Relaxed structures from a DFT study of Y on Al's site at the I2 stacking fault on (0001) in AlN (P63mc)

They can include metastable forms and reference structures, such as a clean host or a free molecule. Learned potentials proposed many of the starting structures, and made any amorphous part.

A guest at one site (Al119N120Y), relaxed in r2SCAN:
240
Lattice="9.3213 -5.3817 0 0 10.7633 0 -1.5536 -0.8969 24.9637" pbc="T T T"
N 4.662 -2.69 1.863
N 7.77 -2.692 1.863
N 0.001 0 1.864
N 3.108 0.001 1.864
N 6.215 0 1.862
N 1.554 2.691 1.864
N 4.66 2.69 1.861
N 7.768 2.691 1.863
N 0.002 5.382 1.863
N 3.107 5.382 1.862
N 6.215 5.381 1.863
N 1.554 8.075 1.863
Al 6.216 -3.587 2.454
Al 1.554 -0.896 2.458
Al 4.661 -0.896 2.456
Al 7.769 -0.897 2.453
Al 0.001 1.794 2.458
Al 3.108 1.794 2.457
Al 6.214 1.794 2.453
Al 1.554 4.485 2.456
Al 4.661 4.484 2.453
Al 7.769 4.485 2.456
Al 0.001 7.177 2.454
Al 3.107 7.177 2.453
N 6.217 -3.588 4.346
N 7.77 -0.898 4.346
N 6.213 1.794 4.346
N 4.66 4.483 4.346
N 0.002 7.178 4.346
N 3.107 7.178 4.346
N 1.554 -0.896 4.353
N 4.662 -0.897 4.351
N 0.002 1.794 4.353
N 3.107 1.794 4.353
N 1.554 4.485 4.351
N 7.768 4.485 4.351
Al 4.663 -2.694 4.938
Al 7.769 -2.691 4.943
Al 0 0 4.945
Al 3.108 0 4.945
Al 6.219 0.001 4.938
Al 1.554 2.692 4.945
Al 4.661 2.691 4.944
Al 7.767 2.688 4.938
Al -0.002 5.385 4.938
Al 3.11 5.385 4.938
Al 6.211 5.382 4.938
Al 1.554 8.073 4.943
N 4.666 -2.698 6.829
N 7.771 -2.692 6.839
N -0.003 -0.002 6.843
N 3.112 -0.002 6.843
N 6.224 0 6.829
N 1.554 2.696 6.843
N 4.659 2.69 6.839
N 7.764 2.683 6.829
N -0.004 5.39 6.829
N 3.112 5.39 6.829
N 6.206 5.382 6.829
N 1.554 8.075 6.839
Al 6.218 -3.592 7.432
Al 1.554 -0.896 7.434
Al 4.678 -0.906 7.411
Al 7.774 -0.897 7.432
Al 0.001 1.794 7.434
Al 3.107 1.794 7.434
Al 6.212 1.789 7.432
Al 1.554 4.504 7.411
Al 4.656 4.485 7.432
Al 7.752 4.476 7.411
Al -0.002 7.181 7.432
Al 3.111 7.181 7.432
N 6.228 -3.6 9.33
N 1.554 -0.886 9.336
N 4.703 -0.92 9.29
N 7.786 -0.901 9.33
N 0.01 1.789 9.336
N 3.099 1.789 9.336
N 6.202 1.781 9.33
N 1.554 4.533 9.29
N 4.644 4.481 9.33
N 7.727 4.461 9.29
N -0.004 7.193 9.33
N 3.113 7.193 9.33
Al 4.681 -2.697 9.925
Al 7.778 -2.696 9.93
Al -0.052 -0.03 9.878
Al 3.16 -0.03 9.878
Al 6.23 -0.013 9.925
Al 4.652 2.686 9.931
Al 7.749 2.684 9.925
Al 1.554 2.752 9.878
Al 0.004 5.402 9.925
Al 3.104 5.402 9.925
Al 6.199 5.369 9.925
Al 1.554 8.084 9.93
N 4.704 -2.722 11.836
N 7.784 -2.7 11.845
N -0.216 -0.125 11.751
N 3.324 -0.125 11.751
N 6.264 -0.02 11.836
N 4.646 2.682 11.845
N 7.726 2.659 11.836
N 1.554 2.941 11.751
N -0.006 5.434 11.836
N 3.114 5.434 11.836
N 6.166 5.361 11.836
N 1.554 8.091 11.845
Al 7.7 -4.504 12.439
Al 3.159 -1.843 12.439
Y 1.554 0.897 12.446
Al 4.73 0.877 12.439
Al -0.016 3.657 12.439
Al 3.125 3.657 12.439
Al -0.051 8.92 12.439
Al 6.23 -1.802 12.452
Al 7.768 0.897 12.455
Al 6.2 3.579 12.452
Al 1.554 6.296 12.452
Al 4.661 6.279 12.455
N 7.769 -4.482 14.36
N 3.105 -1.795 14.36
N 6.214 -1.793 14.365
N 4.661 0.9 14.36
N 7.768 0.897 14.367
N -0.001 3.586 14.36
N 3.11 3.586 14.36
N 6.216 3.589 14.365
N 1.554 6.277 14.365
N 4.661 6.279 14.367
N 0.003 8.969 14.36
N 1.554 0.897 14.642
Al 6.212 -3.586 14.975
Al 1.554 -0.928 15.04
Al 4.659 -0.895 14.973
Al 7.766 -0.895 14.975
Al -0.027 1.81 15.04
Al 3.135 1.81 15.041
Al 6.218 1.796 14.975
Al 1.554 4.482 14.973
Al 4.664 4.487 14.975
Al 7.771 4.486 14.973
Al 0.001 7.173 14.975
Al 3.108 7.173 14.975
N 6.212 -3.587 16.871
N 1.554 -0.929 16.921
N 4.66 -0.896 16.873
N 7.766 -0.894 16.871
N -0.027 1.81 16.921
N 3.136 1.81 16.921
N 6.218 1.795 16.871
N 1.554 4.483 16.873
N 4.663 4.488 16.871
N 7.77 4.486 16.873
N -0.001 7.173 16.871
N 3.109 7.173 16.871
Al 1.554 0.897 17.441
Al 7.756 -4.486 17.486
Al 3.116 -1.803 17.486
Al 6.215 -1.794 17.467
Al 4.674 0.895 17.486
Al 7.768 0.897 17.468
Al -0.004 3.6 17.486
Al 3.112 3.6 17.486
Al 6.215 3.588 17.467
Al 1.554 6.279 17.467
Al 4.661 6.279 17.468
Al -0.007 8.96 17.486
N 7.762 -4.488 19.375
N 3.115 -1.797 19.375
N 6.217 -1.795 19.363
N 1.554 0.897 19.354
N 4.668 0.893 19.375
N 7.768 0.897 19.363
N 0.001 3.596 19.375
N 3.108 3.596 19.376
N 6.213 3.587 19.363
N 1.554 6.281 19.363
N 4.661 6.279 19.363
N -0.006 8.966 19.375
Al 6.213 -3.587 19.963
Al 1.554 -0.895 19.951
Al 4.665 -0.899 19.966
Al 7.767 -0.895 19.963
Al 0.003 1.793 19.951
Al 3.106 1.793 19.951
Al 6.217 1.795 19.963
Al 1.554 4.489 19.966
Al 4.663 4.487 19.963
Al 7.765 4.483 19.966
Al 0 7.173 19.963
Al 3.108 7.173 19.963
N 1.554 -0.897 21.849
N 0.001 1.794 21.849
N 3.108 1.794 21.849
N 6.213 -3.586 21.856
N 4.663 -0.898 21.858
N 7.767 -0.896 21.856
N 6.217 1.795 21.856
N 1.554 4.487 21.858
N 4.663 4.486 21.856
N 7.767 4.484 21.857
N 0.001 7.174 21.856
N 3.108 7.174 21.856
Al 7.769 -4.484 22.445
Al 3.107 -1.793 22.445
Al 1.554 0.897 22.442
Al 4.661 0.898 22.445
Al 7.768 0.897 22.449
Al 0 3.587 22.445
Al 3.108 3.587 22.445
Al 4.661 6.279 22.449
Al 0.002 8.97 22.445
Al 6.215 -1.794 22.45
Al 6.215 3.588 22.45
Al 1.554 6.279 22.45
N 7.769 -4.484 24.34
N 3.107 -1.793 24.339
N 6.215 -1.794 24.343
N 1.554 0.897 24.338
N 4.661 0.898 24.339
N 7.769 0.897 24.342
N 0 3.587 24.339
N 3.108 3.588 24.339
N 6.215 3.588 24.343
N 1.554 6.279 24.343
N 4.661 6.279 24.342
N 0.001 8.97 24.34
Al 3.108 -3.587 24.933
Al 6.216 -3.588 24.933
Al -1.552 -0.896 24.933
Al 1.554 -0.896 24.933
Al 4.661 -0.897 24.932
Al 0.001 1.794 24.933
Al 3.107 1.794 24.931
Al 6.214 1.794 24.933
Al -1.552 4.485 24.933
Al 1.554 4.484 24.932
Al 4.661 4.484 24.933
Al 0.001 7.177 24.933

A guest at one site (Al119N120Y), relaxed in r2SCAN:
240
Lattice="9.3213 -5.3817 0 0 10.7633 0 -1.5536 -0.8969 24.9637" pbc="T T T"
N 4.661 -2.691 1.852
N 7.771 -2.692 1.863
N 0 0 1.866
N 3.104 -0.002 1.863
N 6.214 0 1.854
N 1.55 2.689 1.863
N 4.66 2.69 1.852
N 7.767 2.694 1.863
N 0 5.382 1.852
N 3.107 5.382 1.854
N 6.217 5.38 1.863
N 1.554 8.076 1.863
Al 6.213 -3.587 2.447
Al 4.662 -0.899 2.447
Al 7.769 -0.895 2.447
Al 3.109 1.795 2.447
Al 6.212 1.793 2.447
Al 1.553 4.487 2.447
Al 4.659 4.483 2.447
Al 0 7.173 2.447
Al 3.11 7.175 2.447
Al 1.55 -0.895 2.464
Al 0 1.79 2.464
Al 7.771 4.486 2.464
N 6.21 -3.585 4.337
N 4.664 -0.9 4.338
N 7.769 -0.893 4.338
N 3.112 1.796 4.337
N 6.21 1.792 4.338
N 1.552 4.489 4.338
N 4.657 4.481 4.338
N 0 7.17 4.337
N 3.112 7.174 4.338
N 1.549 -0.894 4.368
N 0 1.788 4.368
N 7.772 4.487 4.368
Al 4.659 -2.69 4.94
Al 7.757 -2.683 4.929
Al 3.119 0.005 4.929
Al 6.214 0 4.936
Al 1.564 2.698 4.929
Al 4.662 2.691 4.94
Al 7.766 2.678 4.929
Al 0 5.38 4.94
Al 3.107 5.381 4.935
Al 6.202 5.387 4.929
Al 1.555 8.059 4.929
Al 0 0 4.985
N 4.659 -2.69 6.838
N 7.746 -2.673 6.814
N 3.134 0.01 6.814
N 6.214 0 6.826
N 1.575 2.709 6.814
N 4.663 2.692 6.838
N 7.763 2.663 6.814
N 0 5.379 6.838
N 3.107 5.382 6.826
N 6.188 5.391 6.814
N 1.559 8.044 6.814
N 0 0 6.931
Al 6.214 -3.588 7.428
Al 1.619 -0.935 7.396
Al 4.674 -0.899 7.435
Al 7.763 -0.885 7.435
Al 3.107 1.794 7.428
Al 6.206 1.783 7.435
Al 0 1.87 7.396
Al 7.702 4.447 7.396
Al 1.559 4.497 7.435
Al 4.647 4.483 7.435
Al 0 7.175 7.428
Al 3.115 7.165 7.435
N 1.79 -1.034 9.249
N 0 2.067 9.249
N 7.531 4.348 9.249
N 6.231 -3.598 9.333
N 4.713 -0.914 9.334
N 7.756 -0.844 9.334
N 3.09 1.784 9.333
N 6.174 1.757 9.334
N 1.565 4.538 9.334
N 4.609 4.468 9.334
N 3.148 7.139 9.334
N 0 7.195 9.333
Al 4.674 -2.699 9.931
Al 7.746 -2.62 9.929
Y 0 0 9.871
Al 3.18 -0.017 9.929
Al 6.214 0 9.948
Al 7.717 2.636 9.929
Al 4.647 2.683 9.931
Al 1.575 2.762 9.929
Al 0 5.397 9.931
Al 3.107 5.381 9.948
Al 6.142 5.364 9.929
Al 1.605 8.018 9.929
N 4.659 -2.69 11.845
N 7.763 -2.691 11.848
N 3.109 0.004 11.848
N 1.558 2.69 11.848
N 4.663 2.692 11.846
N 7.771 2.687 11.848
N 0 5.379 11.846
N 6.212 5.386 11.848
N 1.551 8.068 11.848
N 6.214 0 11.859
N 3.107 5.381 11.859
N 0 0 12.076
Al 7.75 -4.475 12.517
Al 3.105 -1.793 12.456
Al 6.209 -1.794 12.463
Al 1.572 0.907 12.517
Al 4.664 0.901 12.463
Al 7.77 0.892 12.463
Al 0 3.585 12.456
Al 3.112 3.588 12.463
Al 6.217 3.589 12.455
Al 1.551 6.274 12.463
Al 4.658 6.283 12.463
Al 0 8.949 12.517
N 7.749 -4.474 14.415
N 3.104 -1.792 14.367
N 6.209 -1.793 14.371
N 1.573 0.908 14.415
N 4.664 0.901 14.371
N 7.77 0.892 14.371
N 0 3.584 14.367
N 3.112 3.588 14.371
N 6.218 3.59 14.366
N 1.552 6.273 14.371
N 4.657 6.283 14.371
N 0 8.947 14.415
Al 6.201 -3.58 14.996
Al 1.554 -0.897 14.99
Al 4.657 -0.894 14.976
Al 7.766 -0.902 14.976
Al 0 1.794 14.99
Al 3.121 1.801 14.996
Al 6.219 1.795 14.976
Al 1.555 4.48 14.976
Al 4.664 4.488 14.976
Al 7.768 4.484 14.99
Al 0 7.16 14.996
Al 3.102 7.176 14.976
N 6.207 -3.584 16.886
N 1.555 -0.898 16.882
N 4.659 -0.895 16.872
N 7.767 -0.899 16.872
N 0 1.795 16.882
N 3.115 1.798 16.886
N 6.217 1.794 16.872
N 1.554 4.482 16.872
N 4.662 4.486 16.872
N 7.766 4.484 16.882
N 0 7.167 16.886
N 3.105 7.176 16.872
Al 7.765 -4.483 17.468
Al 3.108 -1.795 17.47
Al 6.212 -1.791 17.471
Al 1.556 0.898 17.468
Al 4.664 0.897 17.471
Al 7.766 0.893 17.471
Al 0 3.588 17.47
Al 3.109 3.59 17.471
Al 6.214 3.587 17.47
Al 1.555 6.275 17.471
Al 4.657 6.279 17.471
Al 0 8.966 17.468
N 7.767 -4.485 19.363
N 3.108 -1.795 19.364
N 6.214 -1.792 19.364
N 1.554 0.897 19.363
N 4.662 0.896 19.364
N 7.766 0.896 19.364
N 0 3.589 19.364
N 3.107 3.589 19.364
N 6.213 3.587 19.363
N 1.555 6.277 19.364
N 4.659 6.278 19.364
N 0 8.968 19.363
Al 6.214 -3.588 19.955
Al 1.553 -0.897 19.954
Al 4.661 -0.897 19.958
Al 7.768 -0.897 19.958
Al 0 1.793 19.954
Al 3.108 1.794 19.955
Al 6.214 1.794 19.958
Al 1.554 4.484 19.958
Al 4.661 4.485 19.958
Al 7.768 4.484 19.954
Al 0 7.175 19.955
Al 3.107 7.175 19.958
N 6.214 -3.588 21.849
N 1.553 -0.897 21.849
N 0 1.793 21.849
N 3.107 1.794 21.85
N 7.768 4.484 21.849
N 0 7.175 21.849
N 4.66 -0.897 21.851
N 7.768 -0.897 21.852
N 6.215 1.794 21.851
N 1.554 4.484 21.851
N 4.661 4.485 21.851
N 3.107 7.175 21.852
Al 7.768 -4.486 22.442
Al 3.106 -1.793 22.442
Al 6.214 -1.795 22.442
Al 1.553 0.896 22.442
Al 4.661 0.897 22.442
Al 7.768 0.898 22.443
Al 0 3.586 22.442
Al 3.108 3.588 22.442
Al 6.215 3.588 22.444
Al 1.553 6.279 22.442
Al 4.661 6.278 22.443
Al -0.001 8.97 22.442
N 7.768 -4.486 24.337
N 3.106 -1.793 24.336
N 6.214 -1.796 24.336
N 1.552 0.896 24.337
N 4.662 0.898 24.336
N 7.768 0.898 24.338
N 0 3.586 24.336
N 3.108 3.588 24.336
N 6.215 3.588 24.338
N 1.552 6.279 24.336
N 4.662 6.278 24.338
N -0.001 8.97 24.337
Al 6.216 -3.589 24.931
Al 1.552 -0.898 24.931
Al 4.661 -0.897 24.926
Al 7.768 -0.897 24.925
Al -0.002 1.793 24.931
Al 3.107 1.794 24.925
Al 6.214 1.796 24.931
Al 1.553 4.484 24.926
Al 4.662 4.484 24.931
Al 7.768 4.485 24.933
Al 0 7.177 24.931
Al 3.107 7.175 24.925

A guest at one site (Al119N120Y), relaxed in r2SCAN:
240
Lattice="9.3213 -5.3817 0 0 10.7633 0 -1.5536 -0.8969 24.9637" pbc="T T T"
N 4.661 -2.691 1.87
N 7.769 -2.691 1.87
N 0.001 0 1.87
N 3.107 0 1.867
N 6.215 0 1.867
N 1.554 2.691 1.867
N 4.661 2.691 1.866
N 7.768 2.691 1.867
N 0 5.382 1.87
N 3.108 5.382 1.867
N 6.214 5.382 1.867
N 1.554 8.073 1.87
Al 6.215 -3.588 2.461
Al 1.554 -0.897 2.462
Al 4.661 -0.896 2.46
Al 7.768 -0.897 2.462
Al 0.001 1.794 2.462
Al 3.108 1.794 2.459
Al 6.214 1.794 2.46
Al 1.555 4.485 2.46
Al 4.661 4.485 2.46
Al 7.768 4.484 2.46
Al 0 7.176 2.461
Al 3.108 7.175 2.462
N 6.215 -3.588 4.353
N 1.554 -0.896 4.355
N 4.662 -0.896 4.354
N 7.769 -0.897 4.355
N 0.001 1.794 4.355
N 3.108 1.794 4.353
N 6.215 1.793 4.354
N 1.555 4.485 4.354
N 4.661 4.485 4.354
N 7.768 4.484 4.355
N 0 7.176 4.353
N 3.108 7.176 4.355
Al 4.662 -2.69 4.946
Al 7.768 -2.692 4.947
Al 0 0 4.948
Al 3.108 0 4.946
Al 6.215 0 4.948
Al 1.554 2.691 4.946
Al 4.661 2.691 4.946
Al 7.768 2.69 4.946
Al 0.001 5.383 4.946
Al 3.108 5.382 4.948
Al 6.214 5.382 4.946
Al 1.553 8.073 4.947
N 4.664 -2.69 6.839
N 7.768 -2.693 6.839
N -0.002 -0.001 6.842
N 3.108 0 6.839
N 6.217 -0.001 6.842
N 1.554 2.691 6.839
N 4.661 2.691 6.839
N 7.768 2.688 6.839
N 0.003 5.383 6.839
N 3.108 5.384 6.842
N 6.213 5.383 6.839
N 1.552 8.074 6.839
Al 6.215 -3.588 7.438
Al 1.554 -0.897 7.432
Al 4.661 -0.897 7.432
Al 7.774 -0.9 7.43
Al 0.001 1.794 7.432
Al 3.108 1.794 7.432
Al 6.214 1.794 7.432
Al 1.554 4.485 7.432
Al 4.661 4.485 7.432
Al 7.763 4.482 7.43
Al 0 7.176 7.438
Al 3.108 7.182 7.43
N 6.215 -3.588 9.336
N 1.553 -0.894 9.326
N 4.663 -0.894 9.326
N 7.782 -0.905 9.32
N 0.003 1.791 9.326
N 3.108 1.794 9.326
N 6.212 1.791 9.326
N 1.558 4.484 9.326
N 4.658 4.484 9.326
N 7.754 4.477 9.32
N 0.001 7.176 9.336
N 3.108 7.192 9.32
Al 4.662 -2.683 9.927
Al 7.775 -2.695 9.927
Al -0.015 -0.009 9.901
Al 3.108 0.002 9.92
Al 6.23 -0.009 9.901
Al 1.556 2.69 9.92
Al 4.66 2.69 9.92
Al 7.762 2.687 9.927
Al 0.007 5.378 9.927
Al 3.108 5.399 9.901
Al 6.208 5.378 9.927
Al 1.554 8.08 9.927
N 4.664 -2.672 11.837
N 7.783 -2.703 11.837
N -0.04 -0.024 11.792
N 3.108 0.01 11.835
N 6.256 -0.024 11.792
N 1.563 2.686 11.835
N 4.652 2.686 11.835
N 7.754 2.679 11.837
N 0.018 5.375 11.837
N 3.108 5.429 11.792
N 6.197 5.375 11.837
N 1.551 8.091 11.837
Al 7.753 -4.499 12.44
Al 6.235 -1.8 12.44
Al 1.501 0.866 12.392
Al 4.714 0.866 12.392
Al 7.784 0.883 12.44
Al 3.108 3.649 12.392
Al 1.559 6.299 12.44
Al 4.657 6.299 12.44
Al -0.019 8.963 12.44
Al 3.108 -1.78 12.45
Al 0.013 3.581 12.45
Al 6.203 3.581 12.45
N 1.335 0.77 14.26
N 4.881 0.77 14.26
N 3.108 3.841 14.26
N 7.718 -4.508 14.352
N 3.108 -1.77 14.366
N 6.26 -1.826 14.352
N 7.819 0.874 14.352
N 0.022 3.576 14.366
N 6.194 3.576 14.366
N 1.549 6.333 14.352
N 4.667 6.333 14.352
N -0.044 8.937 14.352
Y 3.108 1.794 14.945
Al 6.215 -3.588 14.97
Al 1.496 -0.942 14.955
Al 4.719 -0.942 14.955
Al 7.787 -0.908 14.967
Al -0.067 1.766 14.955
Al 6.282 1.766 14.955
Al 7.749 4.474 14.967
Al 1.544 4.557 14.955
Al 4.671 4.557 14.955
Al 0.001 7.176 14.97
Al 3.108 7.197 14.967
N 6.215 -3.588 16.87
N 1.548 -0.892 16.863
N 4.668 -0.892 16.863
N 7.774 -0.9 16.867
N 0.001 1.786 16.863
N 6.214 1.786 16.863
N 1.561 4.488 16.863
N 4.654 4.488 16.863
N 7.763 4.481 16.867
N 0.001 7.176 16.87
N 3.108 7.182 16.867
N 3.108 1.794 17.127
Al 7.764 -4.489 17.467
Al 3.108 -1.786 17.46
Al 6.22 -1.796 17.467
Al 1.527 0.881 17.536
Al 4.689 0.881 17.536
Al 7.773 0.893 17.467
Al 0.007 3.584 17.46
Al 3.108 3.619 17.536
Al 6.208 3.584 17.46
Al 1.555 6.284 17.467
Al 4.66 6.284 17.467
Al -0.005 8.967 17.467
N 7.765 -4.486 19.363
N 3.108 -1.79 19.362
N 6.217 -1.796 19.363
N 1.529 0.882 19.414
N 4.687 0.882 19.414
N 7.772 0.896 19.363
N 0.004 3.586 19.362
N 3.108 3.617 19.414
N 6.211 3.586 19.362
N 1.553 6.282 19.363
N 4.662 6.282 19.363
N -0.002 8.967 19.363
Al 3.108 1.794 19.941
Al 6.215 -3.588 19.959
Al 1.55 -0.909 19.978
Al 4.666 -0.909 19.978
Al 7.77 -0.898 19.958
Al -0.012 1.796 19.978
Al 6.227 1.796 19.978
Al 1.546 4.494 19.978
Al 4.669 4.494 19.978
Al 7.767 4.484 19.958
Al 0.001 7.176 19.959
Al 3.108 7.177 19.958
N 3.108 1.794 21.849
N 6.215 -3.588 21.855
N 1.554 -0.904 21.867
N 4.661 -0.904 21.867
N 7.767 -0.896 21.854
N -0.006 1.798 21.867
N 6.221 1.798 21.867
N 1.548 4.489 21.867
N 4.668 4.489 21.867
N 7.769 4.485 21.854
N 0.001 7.176 21.855
N 3.108 7.174 21.854
Al 1.555 0.898 22.445
Al 4.66 0.898 22.444
Al 3.108 3.586 22.444
Al 7.766 -4.486 22.454
Al 3.108 -1.798 22.458
Al 6.217 -1.796 22.454
Al 7.771 0.896 22.454
Al -0.003 3.59 22.458
Al 6.218 3.59 22.458
Al 1.554 6.281 22.454
Al 4.662 6.281 22.454
Al -0.002 8.968 22.454
N 7.767 -4.486 24.347
N 3.108 -1.795 24.349
N 6.217 -1.795 24.347
N 1.554 0.897 24.342
N 4.661 0.897 24.342
N 7.77 0.896 24.347
N -0.001 3.589 24.349
N 3.108 3.588 24.342
N 6.216 3.589 24.349
N 1.554 6.281 24.347
N 4.661 6.281 24.347
N -0.001 8.969 24.347
Al 6.215 -3.588 24.941
Al 1.554 -0.896 24.937
Al 4.662 -0.896 24.937
Al 0.001 1.793 24.937
Al 3.108 1.794 24.934
Al 6.214 1.793 24.937
Al -1.553 4.485 24.942
Al 1.555 4.485 24.937
Al 4.66 4.485 24.937
Al 7.768 4.485 24.942
Al 0.001 7.176 24.941
Al 3.108 7.176 24.942

A guest at one site (Al119N120Y), relaxed in r2SCAN:
240
Lattice="9.3213 -5.3817 0 0 10.7633 0 -1.5536 -0.8969 24.9637" pbc="T T T"
N 4.66 -2.696 1.846
N 7.764 -2.688 1.846
N -0.004 -0.003 1.845
N 6.219 -0.003 1.844
N 7.772 2.694 1.846
N -0.005 5.382 1.846
N 3.107 5.386 1.844
N 6.219 5.382 1.846
N 1.555 8.067 1.846
N 3.107 0.004 1.875
N 1.558 2.688 1.875
N 4.657 2.688 1.875
Al 6.215 -3.589 2.444
Al 1.543 -0.905 2.437
Al 4.672 -0.905 2.437
Al 7.769 -0.898 2.449
Al -0.012 1.788 2.437
Al 6.227 1.788 2.437
Al 1.553 4.497 2.437
Al 4.662 4.497 2.437
Al 7.767 4.483 2.449
Al 0 7.175 2.444
Al 3.107 7.176 2.449
Al 3.107 1.793 2.491
N 6.214 -3.588 4.335
N 1.531 -0.916 4.321
N 4.683 -0.916 4.321
N 7.769 -0.898 4.347
N -0.027 1.783 4.321
N 6.242 1.783 4.321
N 1.549 4.513 4.321
N 4.666 4.513 4.321
N 7.767 4.484 4.347
N 0 7.175 4.335
N 3.107 7.176 4.347
N 3.107 1.793 4.434
Al 4.666 -2.704 4.943
Al 7.755 -2.689 4.943
Al 3.107 -0.076 4.9
Al 0.001 0 4.939
Al 6.214 0 4.939
Al 1.488 2.728 4.9
Al 4.726 2.728 4.9
Al 7.781 2.692 4.943
Al -0.008 5.391 4.943
Al 3.107 5.38 4.939
Al 6.223 5.391 4.943
Al 1.549 8.059 4.943
N 3.107 -0.275 6.75
N 1.316 2.828 6.75
N 4.899 2.828 6.75
N 4.672 -2.747 6.842
N 7.714 -2.673 6.842
N 0.021 0.012 6.846
N 6.193 0.012 6.846
N 7.821 2.709 6.842
N -0.042 5.418 6.842
N 3.107 5.356 6.846
N 6.257 5.418 6.842
N 1.543 8.016 6.842
Al 1.54 -0.972 7.437
Al 4.675 -0.972 7.437
Al 7.752 -0.888 7.439
Al -0.071 1.818 7.437
Y 3.107 1.793 7.366
Al 6.286 1.818 7.437
Al 1.497 4.533 7.437
Al 4.718 4.533 7.437
Al 7.784 4.493 7.439
Al 3.107 7.156 7.439
Al 6.214 -3.588 7.455
Al 0 7.175 7.455
N 1.559 -0.903 9.344
N 4.655 -0.903 9.344
N 7.762 -0.894 9.341
N -0.002 1.801 9.344
N 6.216 1.801 9.344
N 1.547 4.482 9.344
N 4.668 4.482 9.344
N 7.774 4.488 9.341
N 3.107 7.168 9.341
N 6.214 -3.588 9.354
N 0 7.175 9.354
N 3.107 1.793 9.559
Al 4.657 -2.698 9.947
Al 7.764 -2.685 9.947
Al 0.006 0.003 9.937
Al 6.208 0.003 9.937
Al 7.772 2.697 9.947
Al -0.008 5.382 9.947
Al 3.107 5.374 9.937
Al 6.222 5.382 9.947
Al 1.557 8.065 9.947
Al 3.107 -0.022 10.004
Al 1.535 2.701 10.004
Al 4.679 2.701 10.004
N 0.006 0.002 11.85
N 4.658 -2.697 11.856
N 7.764 -2.687 11.856
N 3.107 -0.022 11.9
N 6.209 0.002 11.85
N 1.535 2.701 11.9
N 4.679 2.701 11.9
N 7.772 2.695 11.856
N -0.006 5.382 11.856
N 3.107 5.375 11.85
N 6.221 5.382 11.856
N 1.556 8.066 11.856
Al 7.773 -4.482 12.46
Al 3.107 -1.81 12.482
Al 6.209 -1.793 12.46
Al 1.554 0.896 12.478
Al 4.661 0.896 12.478
Al 7.763 0.9 12.46
Al -0.013 3.595 12.482
Al 3.107 3.587 12.478
Al 6.228 3.595 12.482
Al 1.553 6.272 12.46
Al 4.662 6.272 12.46
Al 0.006 8.971 12.46
N 7.771 -4.483 14.368
N 3.108 -1.803 14.383
N 6.212 -1.794 14.368
N 1.553 0.896 14.382
N 4.662 0.896 14.383
N 7.766 0.898 14.368
N -0.007 3.591 14.383
N 3.108 3.588 14.383
N 6.222 3.591 14.384
N 1.553 6.275 14.368
N 4.662 6.275 14.368
N 0.003 8.97 14.368
Al 6.215 -3.589 14.973
Al 1.555 -0.9 14.981
Al 4.66 -0.9 14.981
Al 7.762 -0.894 14.98
Al -0.001 1.795 14.981
Al 3.107 1.793 14.984
Al 6.216 1.795 14.981
Al 1.552 4.484 14.981
Al 4.663 4.484 14.981
Al 7.774 4.487 14.98
Al 0 7.175 14.973
Al 3.107 7.168 14.98
N 6.215 -3.589 16.868
N 1.554 -0.899 16.873
N 4.661 -0.899 16.874
N 7.765 -0.896 16.873
N 0 1.794 16.873
N 3.107 1.793 16.875
N 6.215 1.794 16.874
N 1.553 4.484 16.874
N 4.662 4.484 16.874
N 7.771 4.486 16.873
N 0.001 7.175 16.868
N 3.107 7.172 16.873
Al 7.768 -4.485 17.465
Al 3.107 -1.796 17.464
Al 6.214 -1.795 17.465
Al 1.553 0.896 17.465
Al 4.661 0.896 17.465
Al 7.768 0.897 17.465
Al -0.001 3.588 17.464
Al 3.107 3.587 17.465
Al 6.217 3.588 17.464
Al 1.553 6.277 17.465
Al 4.662 6.278 17.465
Al 0.001 8.968 17.465
N 7.768 -4.485 19.358
N 3.107 -1.795 19.358
N 6.214 -1.795 19.359
N 1.554 0.896 19.358
N 4.661 0.896 19.358
N 7.769 0.896 19.358
N 0 3.587 19.358
N 3.107 3.587 19.358
N 6.216 3.587 19.358
N 1.553 6.278 19.359
N 4.662 6.278 19.358
N 0.001 8.969 19.358
Al 6.214 1.793 19.95
Al 4.661 4.484 19.95
Al 6.215 -3.589 19.951
Al 1.554 -0.897 19.952
Al 4.66 -0.898 19.951
Al 7.769 -0.898 19.95
Al 0.001 1.793 19.952
Al 3.107 1.793 19.951
Al 1.554 4.483 19.951
Al 7.769 4.484 19.951
Al 0 7.176 19.951
Al 3.108 7.175 19.95
N 6.216 -3.589 21.844
N 1.554 -0.897 21.845
N 4.66 -0.897 21.845
N 7.769 -0.898 21.843
N 0.001 1.793 21.845
N 3.106 1.792 21.845
N 6.213 1.792 21.843
N 1.554 4.482 21.845
N 4.66 4.483 21.843
N 7.77 4.485 21.845
N 0 7.176 21.844
N 3.108 7.176 21.843
Al 7.77 -4.485 22.439
Al 3.106 -1.794 22.439
Al 6.215 -1.795 22.433
Al 1.554 0.896 22.442
Al 4.66 0.897 22.439
Al 7.768 0.896 22.434
Al 0 3.585 22.439
Al 3.108 3.585 22.439
Al 6.215 3.587 22.433
Al 1.554 6.278 22.433
Al 4.661 6.278 22.434
Al 0.002 8.97 22.439
N 7.771 -4.483 24.334
N 3.104 -1.794 24.334
N 6.214 -1.794 24.324
N 1.554 0.896 24.337
N 4.659 0.898 24.334
N 7.768 0.896 24.326
N 0 3.584 24.334
N 3.108 3.584 24.334
N 6.215 3.587 24.324
N 1.554 6.277 24.324
N 4.661 6.278 24.326
N 0.003 8.97 24.334
Al 6.213 -3.586 24.919
Al 1.554 -0.894 24.936
Al 4.663 -0.899 24.919
Al 7.765 -0.897 24.919
Al 0.003 1.791 24.936
Al 3.105 1.791 24.935
Al 6.216 1.795 24.919
Al 1.554 4.486 24.919
Al 4.664 4.484 24.919
Al 7.766 4.483 24.919
Al 0.001 7.172 24.919
Al 3.107 7.172 24.919
